Relaxed point defects in BaNd2S4 (I-42d)

Each is one defect in a periodic cell, named by the atoms that it adds and removes. Nearby atoms may have rearranged, and its site needn't be the most stable one. Unless it was free, the lattice is the bulk crystal's, which may come from another functional.

Ba in place of one S atom (Ba9Nd16S31, charge +4), loosely relaxed in r2SCAN:
56
Lattice="0 -8.8573 8.8505 8.8573 0 8.8505 -8.8573 0 8.8505" pbc="T T T"
S -0.674 -1.321 2.861
Nd 2.269 -1.021 3.342
Nd -1.077 -2.165 5.591
S 1.477 -0.601 6.033
Ba -4.331 -0.021 6.649
S -3.689 -3.059 7.221
Nd -2.012 -5.601 7.793
Nd 2.271 -3.383 7.755
S 0.731 -5.983 8.293
S -0.642 -3.078 8.266
Ba 0.052 -0.379 8.882
S -5.832 -0.696 9.414
S 3.02 -0.661 9.486
Nd -3.347 -2.226 9.974
Nd 5.489 -2.171 9.992
S -6.021 -3.875 10.373
S -2.863 -5.102 10.514
S 3.027 -3.762 10.492
Ba 0.06 -4.371 11.068
S 0.759 -7.352 11.51
S -0.632 -1.452 11.68
Nd -2.172 -7.723 12.213
Nd 2.29 -1.126 12.208
S 3.783 -7.334 12.71
S -3.737 -1.46 12.674
S 5.185 -1.482 12.745
S -5.099 -7.382 12.782
Ba -4.466 -4.361 13.19
Ba 4.472 -4.43 13.287
S -1.471 -5.083 13.845
S 1.54 -3.667 13.814
S 7.383 -5.116 13.923
S -7.349 -3.68 13.916
Nd 1.083 -6.633 14.098
Nd -1.015 -2.212 14.372
S 1.543 -0.638 14.923
S -1.391 -8.002 15.053
Ba 4.405 -8.762 15.511
S -5.277 -5.94 15.975
S -3.747 -2.85 16.045
S 2.922 -5.994 16.25
Nd -2.726 -5.42 16.392
Nd 2.374 -3.042 16.511
S -0.504 -3.174 17.09
Ba 0.223 -5.992 17.575
Ba 0.033 -0.089 17.688
S -2.827 -8.154 18.235
S 6.011 -8.143 18.267
Nd -5.508 -6.664 18.849
Nd 3.659 -6.693 18.965
S -2.8 -5.094 19.227
S 0.698 -7.227 20.288
Ba -0.036 -4.15 20.262
Nd -2.181 -7.777 20.998
Nd 1.086 -6.654 23.202
S -1.46 -8.18 23.762

Ba in place of one S atom (Ba9Nd16S31, charge +3, atomic moments summing to 0.5 μB), loosely relaxed in r2SCAN:
56
Lattice="0 -8.8573 8.8505 8.8573 0 8.8505 -8.8573 0 8.8505" pbc="T T T"
S -0.678 -1.352 2.848
Nd 2.276 -1.04 3.323
Nd -1.076 -2.171 5.576
S 1.49 -0.622 6.029
S -3.693 -3.04 7.22
Nd 2.272 -3.392 7.746
Nd -2.044 -5.593 7.797
S 0.706 -5.978 8.294
S -0.655 -3.078 8.259
Ba 0.067 -0.396 8.898
S -5.841 -0.678 9.401
S 3.016 -0.68 9.482
Nd -3.356 -2.228 9.983
Nd 5.494 -2.168 10.01
S -6.003 -3.801 10.406
S -2.895 -5.101 10.501
S 3.024 -3.774 10.482
Ba 0.05 -4.385 11.053
S 0.754 -7.362 11.51
S -0.622 -1.463 11.687
Nd -2.199 -7.722 12.192
Nd 2.294 -1.11 12.219
S 3.782 -7.339 12.701
S -3.727 -1.455 12.681
S -5.073 -7.372 12.817
S 5.177 -1.487 12.757
Ba -4.463 -4.355 13.2
Ba 4.465 -4.434 13.29
S -1.468 -5.071 13.805
S 1.536 -3.652 13.796
S 7.377 -5.119 13.917
S -7.357 -3.69 13.909
Nd 1.107 -6.634 14.106
Nd -1.01 -2.208 14.372
S 1.547 -0.637 14.932
S -1.374 -8.009 15.043
Ba -4.317 -8.852 15.513
Ba 4.397 -8.737 15.512
S -5.267 -5.933 15.995
S -3.757 -2.806 16.056
S 2.976 -5.948 16.199
Nd -2.675 -5.33 16.367
Nd 2.363 -3.052 16.51
S -0.498 -3.187 17.089
Ba 0.237 -6.075 17.559
Ba 0.016 -0.081 17.691
S -2.815 -8.187 18.256
S 5.978 -8.142 18.266
Nd -5.481 -6.67 18.841
Nd 3.541 -6.702 18.971
S -2.799 -5.109 19.233
Ba -0.026 -4.192 20.234
S 0.721 -7.262 20.356
Nd -2.165 -7.771 20.992
Nd 1.095 -6.65 23.235
S -1.462 -8.185 23.764

Ba in place of one S atom (Ba9Nd16S31, charge +1, atomic moments summing to 1.5 μB), loosely relaxed in r2SCAN:
56
Lattice="0 -8.8573 8.8505 8.8573 0 8.8505 -8.8573 0 8.8505" pbc="T T T"
S -0.705 -1.366 2.829
Nd 2.213 -0.981 3.34
Nd -1.124 -2.183 5.569
S 1.473 -0.66 6.033
Ba -4.4 -0.025 6.646
S -3.641 -2.997 7.169
Nd 2.259 -3.403 7.749
Nd -2.132 -5.565 7.78
S 0.659 -5.976 8.269
S -0.651 -3.025 8.268
Ba 0.013 -0.235 8.781
S -5.873 -0.691 9.43
S 2.972 -0.683 9.453
Nd -3.368 -2.217 9.944
Nd 5.472 -2.213 9.964
S -6.049 -3.871 10.365
S -2.902 -5.074 10.472
S 2.996 -3.789 10.468
Ba 0.035 -4.411 11.051
S 0.729 -7.361 11.528
S -0.674 -1.471 11.622
Nd -2.171 -7.756 12.194
Nd 2.228 -1.097 12.187
S -3.771 -1.485 12.65
S 3.781 -7.366 12.661
S 5.112 -1.526 12.696
S -5.083 -7.393 12.79
Ba -4.503 -4.386 13.195
Ba 4.413 -4.46 13.282
S -1.541 -5.063 13.75
S 1.487 -3.661 13.782
S 7.329 -5.132 13.927
S -7.384 -3.729 13.927
Nd 1.027 -6.63 14.235
Nd -1.048 -2.227 14.342
S -1.504 -8.13 14.925
S 1.495 -0.632 14.889
Ba 4.385 -8.784 15.488
S -5.225 -5.938 16.004
S -3.751 -2.881 16.027
S 3.267 -5.909 16.117
Nd -2.496 -5.432 16.384
Nd 2.378 -3.075 16.451
S -0.541 -3.155 17.069
Ba 0.579 -5.924 17.644
Ba 0.012 -0.097 17.672
S 5.987 -8.187 18.24
S -2.877 -8.207 18.251
Nd -5.48 -6.667 18.801
Nd 3.63 -6.713 18.949
S -2.841 -5.137 19.268
Ba -0.085 -4.211 20.269
S 0.686 -7.307 20.425
Nd -2.185 -7.795 20.979
Nd 1.069 -6.667 23.228
S -1.503 -8.201 23.749

Ba in place of one S atom (Ba9Nd16S31, charge +5, atomic moments summing to 0.6 μB), loosely relaxed in r2SCAN:
56
Lattice="0 -8.8573 8.8505 8.8573 0 8.8505 -8.8573 0 8.8505" pbc="T T T"
S -0.692 -1.364 2.808
Nd -1.091 -2.298 5.535
S 1.314 -0.606 5.998
S -3.69 -3.094 7.206
Nd -2.015 -5.61 7.804
Nd 2.226 -3.477 7.783
S 0.727 -5.993 8.285
S -0.661 -3.107 8.253
Ba 0.12 -0.459 8.959
S -5.815 -0.646 9.395
S 3.06 -0.638 9.521
Nd 3.33 -6.664 9.989
Nd -3.345 -2.234 9.97
Nd 5.498 -2.114 10.043
S -5.949 -3.739 10.439
S -2.872 -5.114 10.532
S 3.013 -3.752 10.502
Ba 0.036 -4.383 11.077
S 0.758 -7.369 11.463
S -0.62 -1.463 11.704
Nd -6.58 -1.051 12.117
Nd -2.138 -7.751 12.164
Nd 2.311 -1.12 12.234
S 3.774 -7.316 12.703
S -3.735 -1.43 12.68
S -5.068 -7.379 12.809
S 5.204 -1.467 12.777
Ba -4.443 -4.352 13.194
Ba 4.489 -4.414 13.269
S 1.536 -3.664 13.819
S 7.402 -5.168 13.89
S -7.33 -3.636 13.905
Nd 1.157 -6.549 14.013
S -1.49 -5.184 13.972
Nd -0.992 -2.171 14.368
S 1.578 -0.629 14.943
S -1.067 -8.169 14.981
Ba -4.248 -8.849 15.518
Ba 4.342 -8.692 15.509
S -5.292 -5.943 15.966
S -3.838 -2.724 16.056
S 2.784 -5.986 16.32
Nd -2.841 -5.11 16.468
Nd 2.388 -3.048 16.537
S -0.5 -3.184 17.08
Ba -0.032 -6.128 17.489
Ba 0.023 -0.092 17.671
S -2.751 -8.18 18.226
S 5.99 -8.117 18.257
Nd 3.596 -6.659 19
S -2.806 -5.089 19.256
Ba 0.022 -4.196 20.199
S 0.735 -7.232 20.252
Nd -2.166 -7.782 21.002
Nd 1.095 -6.682 23.197
S -1.478 -8.2 23.776

Nd in place of one S atom (Ba8Nd17S31, charge +1, atomic moments summing to 1 μB), loosely relaxed in r2SCAN:
56
Lattice="0 -8.8573 8.8505 8.8573 0 8.8505 -8.8573 0 8.8505" pbc="T T T"
S -0.725 -1.358 2.829
Nd 2.226 -1 3.307
Nd -1.114 -2.17 5.599
S 1.483 -0.643 6.017
Ba -4.423 -0.026 6.637
S -3.624 -3.025 7.191
Nd 2.246 -3.352 7.75
Nd -2.098 -5.556 7.801
S 0.659 -5.968 8.262
S -0.619 -2.937 8.305
Ba 0.017 -0.078 8.752
S -5.875 -0.716 9.414
S 2.97 -0.71 9.434
Nd -3.305 -2.196 9.953
Nd 5.449 -2.214 9.98
S -6.098 -3.93 10.348
S -2.892 -5.071 10.485
S 2.972 -3.786 10.47
Ba 0.032 -4.405 11.049
S 0.723 -7.364 11.528
S -0.668 -1.446 11.631
Nd -2.236 -7.749 12.159
Nd 2.229 -1.117 12.165
S 3.78 -7.381 12.668
S -3.768 -1.504 12.651
S 5.084 -1.538 12.702
S -5.139 -7.399 12.826
Ba -4.487 -4.401 13.236
Ba 4.412 -4.475 13.291
S -1.52 -5.109 13.783
S 1.481 -3.685 13.781
S 7.328 -5.142 13.935
S -7.386 -3.716 13.918
Nd 1.003 -6.638 14.224
Nd -1.046 -2.249 14.351
S -1.524 -8.172 14.888
S 1.472 -0.64 14.864
Ba 4.399 -8.798 15.489
S -5.218 -5.924 16.035
S -3.697 -2.888 16.045
S 3.148 -5.942 16.125
Nd -2.436 -5.52 16.461
Nd 2.399 -3.076 16.452
S -0.474 -3.29 17.083
Nd 0.79 -5.757 17.696
Ba 0.019 -0.113 17.656
S -2.919 -8.202 18.228
S 6.014 -8.197 18.209
Nd -5.496 -6.668 18.803
Nd 3.642 -6.767 18.97
S -2.896 -5.129 19.3
S 0.685 -7.218 20.274
Ba -0.145 -4.189 20.283
Nd -2.205 -7.774 20.951
Nd 1.072 -6.65 23.221
S -1.495 -8.209 23.707

Nd in place of one S atom (Ba8Nd17S31, charge +3, atomic moments summing to 1 μB), relaxed in r2SCAN:
56
Lattice="0 -8.8573 8.8505 8.8573 0 8.8505 -8.8573 0 8.8505" pbc="T T T"
S -0.72 -1.339 2.808
Nd 2.215 -0.983 3.34
Nd -1.118 -2.165 5.574
S 1.462 -0.644 6.038
S -3.672 -3.054 7.191
Nd 2.269 -3.364 7.737
Nd -2.042 -5.58 7.807
S 0.705 -5.98 8.263
S -0.633 -2.987 8.272
Ba -0.007 -0.167 8.763
S -5.87 -0.727 9.419
S 2.963 -0.673 9.443
Nd -3.303 -2.2 9.941
Nd 5.408 -2.201 9.984
S -6.151 -3.976 10.294
S -2.898 -5.073 10.491
S 2.977 -3.757 10.472
Ba 0.04 -4.399 11.053
S 0.726 -7.359 11.515
S -0.678 -1.448 11.622
Nd -2.165 -7.743 12.184
Nd 2.233 -1.151 12.17
S -3.787 -1.499 12.629
S 3.765 -7.368 12.668
S 5.105 -1.52 12.715
S -5.147 -7.397 12.778
Ba -4.484 -4.394 13.225
Ba 4.415 -4.472 13.279
S -1.518 -5.109 13.776
S 1.5 -3.664 13.788
S 7.328 -5.148 13.949
S -7.38 -3.717 13.909
Nd 0.968 -6.65 14.216
Nd -1.053 -2.242 14.328
S -1.515 -8.159 14.896
S 1.496 -0.644 14.891
Ba -4.395 -8.846 15.48
Ba 4.4 -8.798 15.474
S -5.189 -5.907 16.006
S -3.653 -2.878 16.049
S 2.984 -5.994 16.18
Nd 2.408 -2.988 16.442
Nd -2.425 -5.505 16.461
S -0.396 -3.367 17.036
Ba 0.01 -0.117 17.66
Nd 0.774 -5.807 17.83
S -2.902 -8.181 18.231
S 6.004 -8.173 18.22
Nd -5.5 -6.643 18.79
Nd 3.69 -6.732 18.963
S -2.89 -5.116 19.293
S 0.65 -7.226 20.266
Ba -0.175 -4.171 20.304
Nd -2.222 -7.779 20.972
Nd 1.074 -6.648 23.209
S -1.477 -8.209 23.73

Nd in place of one S atom (Ba8Nd17S31, charge +5), loosely relaxed in r2SCAN:
56
Lattice="0 -8.8573 8.8505 8.8573 0 8.8505 -8.8573 0 8.8505" pbc="T T T"
S -0.674 -1.259 2.861
Nd 2.238 -0.972 3.346
Nd -1.096 -2.133 5.618
S 1.458 -0.61 6.015
Ba -4.374 -0.023 6.627
S -3.698 -3.118 7.23
Nd 2.265 -3.368 7.738
Nd -1.994 -5.588 7.823
S 0.735 -5.98 8.274
S -0.638 -2.973 8.295
Ba 0.074 -0.165 8.798
S -5.832 -0.812 9.416
S 3.007 -0.712 9.453
Nd -3.21 -2.155 9.934
Nd 5.425 -2.198 9.963
S -2.944 -5.082 10.481
S 3.002 -3.773 10.482
Ba 0.029 -4.375 11.039
S 0.757 -7.34 11.466
S -0.637 -1.411 11.622
Nd -2.171 -7.712 12.194
Nd 2.276 -1.215 12.184
S -3.753 -1.504 12.624
S 3.765 -7.354 12.694
S 5.18 -1.509 12.733
S -5.159 -7.423 12.771
Ba -4.501 -4.393 13.188
Ba 4.456 -4.456 13.262
S -1.516 -5.116 13.768
S 1.521 -3.684 13.767
S -7.381 -3.698 13.91
S 7.333 -5.155 13.979
Nd 0.984 -6.638 14.083
Nd -1.07 -2.235 14.299
S 1.511 -0.655 14.88
S -1.444 -8.03 15.004
Ba 4.416 -8.813 15.465
S -5.223 -5.928 15.983
S -3.686 -2.888 16.031
S 2.739 -6.116 16.27
Nd -2.589 -5.547 16.421
Nd 2.399 -2.984 16.398
S -0.465 -3.365 17.024
Ba 0.041 -0.13 17.654
Nd 0.703 -5.623 17.91
S -2.873 -8.153 18.195
S 6.039 -8.181 18.228
Nd -5.516 -6.662 18.808
Nd 3.72 -6.861 18.976
S 2.564 -4.116 19.104
S -2.865 -5.122 19.236
S 0.636 -7.14 20.207
Ba -0.281 -4.087 20.399
Nd -2.224 -7.773 20.97
Nd 1.064 -6.65 23.202
S -1.462 -8.215 23.722

Nd in place of one S atom (Ba8Nd17S31, charge -1), relaxed in r2SCAN:
56
Lattice="0 -8.8573 8.8505 8.8573 0 8.8505 -8.8573 0 8.8505" pbc="T T T"
S -0.716 -1.336 2.81
Nd 2.236 -0.909 3.32
Nd -1.096 -2.171 5.6
S 1.498 -0.631 6.002
Ba -4.411 -0.045 6.646
S -3.619 -3.024 7.202
Nd -2.086 -5.522 7.839
Nd 2.263 -3.353 7.795
S 0.653 -5.953 8.288
S -0.616 -2.886 8.351
S 2.99 -0.751 9.441
S -5.845 -0.694 9.423
Nd -3.217 -2.144 9.946
Nd 5.505 -2.221 9.987
S -6.093 -3.921 10.38
S -2.9 -5.034 10.483
S 3.028 -3.831 10.488
Ba 0.06 -4.416 11.08
S 0.764 -7.333 11.56
S -0.637 -1.442 11.643
Nd -2.208 -7.765 12.161
Nd 2.242 -1.086 12.185
S 3.889 -7.376 12.639
S -3.735 -1.492 12.647
S 5.086 -1.571 12.698
S -5.077 -7.4 12.833
Ba -4.514 -4.372 13.215
Ba 4.394 -4.483 13.329
S -1.565 -5.054 13.755
S 1.476 -3.664 13.796
S 7.317 -5.154 13.963
S -7.378 -3.722 13.99
Nd 0.898 -6.592 14.371
Nd -1.042 -2.241 14.372
S -1.562 -8.187 14.859
S 1.498 -0.635 14.886
Ba 4.395 -8.751 15.502
S -5.23 -5.943 16.031
S -3.711 -2.868 16.045
S 3.076 -5.92 16.175
Nd -2.432 -5.494 16.401
Nd 2.384 -3.135 16.5
S -0.482 -3.261 17.085
Ba 0.086 -8.854 17.535
Ba 0.032 -0.099 17.677
Nd 0.638 -5.809 17.768
S -2.851 -8.177 18.218
S 6.006 -8.174 18.207
Nd -5.405 -6.675 18.806
Nd 3.593 -6.737 18.969
S -2.787 -5.136 19.289
S 0.753 -7.229 20.35
Ba -0.085 -4.161 20.353
Nd -2.132 -7.764 20.957
Nd 1.093 -6.66 23.252
S -1.48 -8.217 23.735

Nd in place of one S atom (Ba8Nd17S31, charge -3), loosely relaxed in r2SCAN:
56
Lattice="0 -8.8573 8.8505 8.8573 0 8.8505 -8.8573 0 8.8505" pbc="T T T"
S -0.709 -1.367 2.802
Nd 2.194 -0.937 3.317
Nd -1.085 -2.156 5.568
S 1.499 -0.649 6.012
S -3.564 -2.95 7.166
Nd -2.157 -5.481 7.815
Nd 2.201 -3.405 7.764
S 0.61 -5.977 8.274
S -0.574 -2.871 8.351
S -5.884 -0.664 9.421
S 2.967 -0.654 9.467
Nd -3.271 -2.148 9.946
Nd 3.336 -6.625 9.959
Nd 5.362 -2.188 9.974
S -6.056 -3.892 10.369
S -2.884 -5.021 10.483
S 2.905 -3.739 10.511
Ba 0.019 -4.416 11.11
S 0.744 -7.35 11.558
S -0.672 -1.457 11.686
Nd -2.219 -7.79 12.161
Nd 2.226 -1.107 12.161
S 3.855 -7.369 12.638
S -3.797 -1.498 12.647
S 5.085 -1.531 12.711
S -5.124 -7.373 12.875
Ba 4.416 -4.467 13.294
Ba -4.477 -4.384 13.264
S -1.538 -5.053 13.804
S 1.502 -3.696 13.806
S -7.39 -3.746 13.924
S 7.319 -5.13 13.953
Nd 0.975 -6.587 14.348
Nd -1.005 -2.263 14.421
S -1.554 -8.154 14.886
S 1.496 -0.655 14.888
Ba -4.418 -8.855 15.514
Ba 4.398 -8.779 15.505
S -5.224 -5.9 16.062
S 3.353 -5.896 16.105
S -3.684 -2.883 16.059
Nd 2.457 -3.112 16.449
Nd -2.298 -5.564 16.51
S -0.386 -3.374 17.083
Ba 0.03 -8.745 17.547
Nd 0.964 -5.81 17.722
Ba -0.002 -0.156 17.67
S 6.039 -8.209 18.208
S -2.912 -8.232 18.274
Nd 3.703 -6.795 19.003
S -2.972 -5.078 19.324
Ba -0.155 -4.226 20.221
S 0.707 -7.24 20.346
Nd -2.145 -7.812 20.961
Nd 1.076 -6.685 23.226
S -1.484 -8.228 23.718

Nd in place of one S atom (Ba8Nd17S31, charge +2, atomic moments summing to 1.6 μB), loosely relaxed in r2SCAN:
56
Lattice="0 -8.8573 8.8505 8.8573 0 8.8505 -8.8573 0 8.8505" pbc="T T T"
S -0.718 -1.341 2.82
Nd 2.221 -0.996 3.335
Nd -1.115 -2.168 5.587
S 1.474 -0.643 6.037
Ba -4.423 -0.036 6.637
S -3.632 -3.042 7.191
Nd -2.074 -5.559 7.805
Nd 2.259 -3.356 7.752
S 0.676 -5.972 8.259
S -0.62 -2.948 8.293
Ba 0.009 -0.071 8.755
S -5.881 -0.729 9.431
S 2.97 -0.689 9.436
Nd -3.296 -2.195 9.947
Nd 5.435 -2.219 9.969
S -6.114 -3.95 10.354
S -2.9 -5.081 10.495
S 2.98 -3.774 10.476
Ba 0.035 -4.401 11.057
S 0.728 -7.363 11.515
S -0.669 -1.44 11.621
Nd -2.177 -7.75 12.185
Nd 2.231 -1.14 12.163
S -3.771 -1.502 12.641
S 3.78 -7.379 12.66
S 5.099 -1.539 12.699
S -5.122 -7.407 12.779
Ba -4.485 -4.402 13.228
Ba 4.413 -4.478 13.289
S -1.52 -5.115 13.79
S 1.486 -3.685 13.797
S 7.333 -5.144 13.945
S -7.381 -3.717 13.923
Nd 0.995 -6.649 14.214
Nd -1.052 -2.242 14.337
S -1.525 -8.171 14.892
S 1.482 -0.647 14.87
Ba 4.408 -8.804 15.476
S -5.215 -5.936 16.007
S -3.69 -2.894 16.04
S 3.099 -5.971 16.146
Nd -2.454 -5.543 16.467
Nd 2.406 -3.076 16.481
S -0.472 -3.268 17.074
Nd 0.736 -5.729 17.709
Ba 0.012 -0.116 17.651
S -2.929 -8.2 18.235
S 5.996 -8.176 18.226
Nd -5.505 -6.66 18.794
Nd 3.647 -6.727 18.948
S -2.887 -5.13 19.3
S 0.679 -7.201 20.255
Ba -0.151 -4.176 20.294
Nd -2.198 -7.773 20.96
Nd 1.075 -6.656 23.204
S -1.486 -8.204 23.722

Nd in place of one S atom (Ba8Nd17S31, charge +4, atomic moments summing to 0.5 μB), relaxed in r2SCAN:
56
Lattice="0 -8.8573 8.8505 8.8573 0 8.8505 -8.8573 0 8.8505" pbc="T T T"
S -0.686 -1.281 2.832
Nd 2.237 -0.936 3.355
Nd -1.118 -2.134 5.611
S 1.45 -0.616 6.026
Ba -4.405 -0.039 6.617
S -3.693 -3.117 7.204
Nd -1.995 -5.579 7.831
Nd 2.288 -3.364 7.763
S 0.734 -5.971 8.276
S -0.634 -2.952 8.294
Ba 0.067 -0.111 8.757
S -5.849 -0.773 9.424
S 3.005 -0.725 9.45
Nd -3.233 -2.177 9.923
Nd 5.47 -2.222 9.949
S -2.925 -5.09 10.486
S 3.037 -3.803 10.481
Ba 0.051 -4.39 11.047
S 0.762 -7.331 11.514
S -0.636 -1.425 11.606
Nd -2.15 -7.728 12.175
Nd 2.272 -1.2 12.175
S -3.752 -1.503 12.613
S 3.806 -7.356 12.671
S 5.15 -1.537 12.7
S -5.16 -7.425 12.76
Ba -4.517 -4.389 13.179
Ba 4.443 -4.469 13.258
S -1.543 -5.099 13.748
S 1.51 -3.695 13.796
S 7.33 -5.155 13.981
S -7.372 -3.704 13.959
Nd 0.903 -6.637 14.217
Nd -1.071 -2.227 14.298
S -1.541 -8.134 14.9
S 1.496 -0.662 14.881
Ba 4.401 -8.805 15.462
S -5.209 -5.943 15.976
S -3.695 -2.9 16.017
S 2.736 -6.089 16.31
Nd -2.521 -5.568 16.372
Nd 2.404 -3 16.432
S -0.485 -3.267 17.043
Ba 0.037 -0.103 17.665
Nd 0.585 -5.604 17.934
S -2.877 -8.181 18.195
S 6.015 -8.171 18.205
Nd -5.486 -6.666 18.791
Nd 3.69 -6.816 18.957
S 2.63 -4.056 19.112
S -2.769 -5.138 19.216
S 0.654 -7.162 20.229
Ba -0.185 -4.094 20.438
Nd -2.196 -7.785 20.962
Nd 1.075 -6.66 23.215
S -1.47 -8.211 23.73

Nd in place of one S atom (Ba8Nd17S31, charge -2, atomic moments summing to 0.5 μB), relaxed in r2SCAN:
56
Lattice="0 -8.8573 8.8505 8.8573 0 8.8505 -8.8573 0 8.8505" pbc="T T T"
S -0.709 -1.365 2.812
Nd 2.209 -0.951 3.318
Nd -1.083 -2.171 5.578
S 1.502 -0.66 6.024
Ba -4.414 -0.004 6.658
S -3.589 -2.969 7.176
Nd -2.127 -5.5 7.805
Nd 2.218 -3.387 7.752
S 0.641 -5.97 8.267
S -0.608 -2.904 8.341
Ba 0.023 -0.006 8.735
S -5.886 -0.67 9.417
S 2.967 -0.663 9.456
Nd -3.308 -2.179 9.956
Nd 5.411 -2.2 9.996
S -6.046 -3.891 10.357
S -2.877 -5.036 10.476
S 2.939 -3.748 10.486
Ba 0.037 -4.417 11.084
S 0.739 -7.341 11.549
S -0.676 -1.459 11.667
Nd -2.201 -7.798 12.181
Nd 2.223 -1.097 12.168
S 3.82 -7.369 12.675
S -3.788 -1.497 12.662
S 5.085 -1.532 12.718
S -5.128 -7.379 12.863
Ba 4.413 -4.465 13.295
Ba -4.465 -4.393 13.275
S -1.531 -5.068 13.767
S 1.496 -3.666 13.779
S 7.317 -5.141 13.941
S -7.377 -3.741 13.92
Nd 0.984 -6.598 14.336
Nd -1.02 -2.26 14.393
S -1.54 -8.161 14.907
S 1.493 -0.632 14.878
Ba 4.4 -8.779 15.517
S -5.202 -5.909 16.073
S 3.299 -5.879 16.13
S -3.69 -2.874 16.073
Nd 2.424 -3.079 16.426
Nd -2.284 -5.547 16.484
S -0.426 -3.309 17.087
Nd 0.907 -5.783 17.695
Ba 0.009 -0.118 17.681
S 6.033 -8.202 18.223
S -2.91 -8.22 18.27
Nd -5.483 -6.641 18.821
Nd 3.696 -6.768 19.009
S -2.936 -5.102 19.332
S 0.689 -7.237 20.325
Ba -0.147 -4.211 20.252
Nd -2.181 -7.789 20.97
Nd 1.089 -6.662 23.218
S -1.488 -8.221 23.729

Nd in place of one Ba atom (Ba15Nd33S64, charge +1), relaxed in r2SCAN:
112
Lattice="8.8573 8.8573 -8.8505 8.8573 8.8573 8.8505 8.8573 -8.8573 -8.8505" pbc="T T T"
S 18.375 1.46 -15.005
Nd 15.505 1.071 -14.394
S 13.996 -1.486 -13.86
Ba 13.276 4.43 -13.266
S 16.22 3.75 -12.703
Nd 18.761 2.207 -12.194
S 16.229 0.679 -11.658
Ba 13.293 0.015 -11.065
S 13.964 -2.924 -10.49
S 12.592 2.94 -10.477
S 13.953 5.933 -10.471
S 22.853 5.908 -10.484
Nd 11.102 -3.341 -9.963
Nd 15.5 3.37 -9.958
Nd 11.065 5.529 -9.955
Nd 19.936 5.473 -9.966
S 18.396 2.93 -9.454
S 9.479 -6.115 -9.382
S 9.486 2.987 -9.437
S 17.039 5.916 -9.432
Ba 17.713 0.002 -8.851
Ba 17.714 8.859 -8.843
S 11.799 -0.673 -8.271
S 11.598 8.235 -8.321
S 20.7 8.228 -8.265
S 14.785 0.683 -8.25
Nd 14.345 -2.213 -7.744
Nd 12.242 2.222 -7.736
Nd 14.372 6.613 -7.74
Nd 23.242 6.65 -7.748
S 11.782 -3.76 -7.231
S 14.789 3.751 -7.213
S 11.807 5.14 -7.219
S 20.653 5.122 -7.225
Ba 8.846 -4.429 -6.643
Ba 8.867 4.432 -6.643
Ba 17.728 4.422 -6.638
S 8.196 7.4 -6.154
S 8.172 -1.491 -6.066
S 9.541 1.493 -6.066
S 17.041 7.359 -6.054
S 18.386 10.358 -6.054
S 18.392 1.486 -6.044
Nd 11.067 -1.056 -5.53
Nd 15.508 1.048 -5.509
Nd 6.646 1.057 -5.531
Nd 11.066 7.788 -5.543
Nd 19.941 7.811 -5.539
Nd 15.487 9.906 -5.54
S 5.098 -1.491 -4.998
S 13.965 -1.493 -4.999
S 12.615 1.493 -4.997
S 13.952 7.368 -5.021
S 12.575 10.345 -5.009
S 21.476 10.349 -5.022
Ba 13.294 4.43 -4.415
Ba 22.143 4.438 -4.437
S 10.348 -3.757 -3.855
S 7.365 3.759 -3.855
S 10.351 5.11 -3.853
S 16.227 3.719 -3.842
S 19.205 5.097 -3.831
S 16.223 12.62 -3.831
Nd 7.8 -2.21 -3.322
Nd 9.913 2.212 -3.322
Nd 18.784 2.21 -3.309
Nd 16.667 6.631 -3.313
Nd 7.81 6.653 -3.344
Nd 18.761 11.086 -3.313
S 10.349 -0.683 -2.786
S 7.364 0.686 -2.786
S 10.341 8.181 -2.808
S 19.213 8.186 -2.799
S 16.214 9.531 -2.798
S 16.255 0.661 -2.699
Ba 4.426 0.012 -2.21
Ba 13.287 -0.01 -2.209
Ba 13.277 8.844 -2.215
S 12.617 2.926 -1.621
S 3.717 2.951 -1.633
S 13.978 5.919 -1.627
S 12.606 11.783 -1.64
Nd 15.506 3.33 -1.105
Nd 6.635 3.386 -1.116
Nd 11.07 5.49 -1.107
Nd 15.469 12.2 -1.112
S 9.531 2.944 -0.581
S 8.174 5.93 -0.603
S 17.084 5.872 -0.587
S 17.091 14.975 -0.532
Nd -0.001 0.001 0
Ba 17.714 8.859 -0.01
S 14.973 0.624 0.53
S 5.87 0.632 0.585
S 11.785 8.177 0.601
S 14.771 9.533 0.579
Nd 3.329 2.209 1.103
Nd 12.199 2.246 1.11
Nd 14.329 6.637 1.114
Nd 12.225 11.072 1.106
S 5.917 3.737 1.625
S 14.764 3.72 1.631
S 11.782 5.109 1.638
S 14.788 12.619 1.619
Ba 8.843 4.438 2.213
S 8.179 7.374 2.806
Nd 11.062 7.812 3.342
S 12.606 10.353 3.851
Ba 4.428 4.421 4.413
S 10.343 5.14 5.008
Nd 7.786 6.65 5.541
S 10.316 8.198 6.152
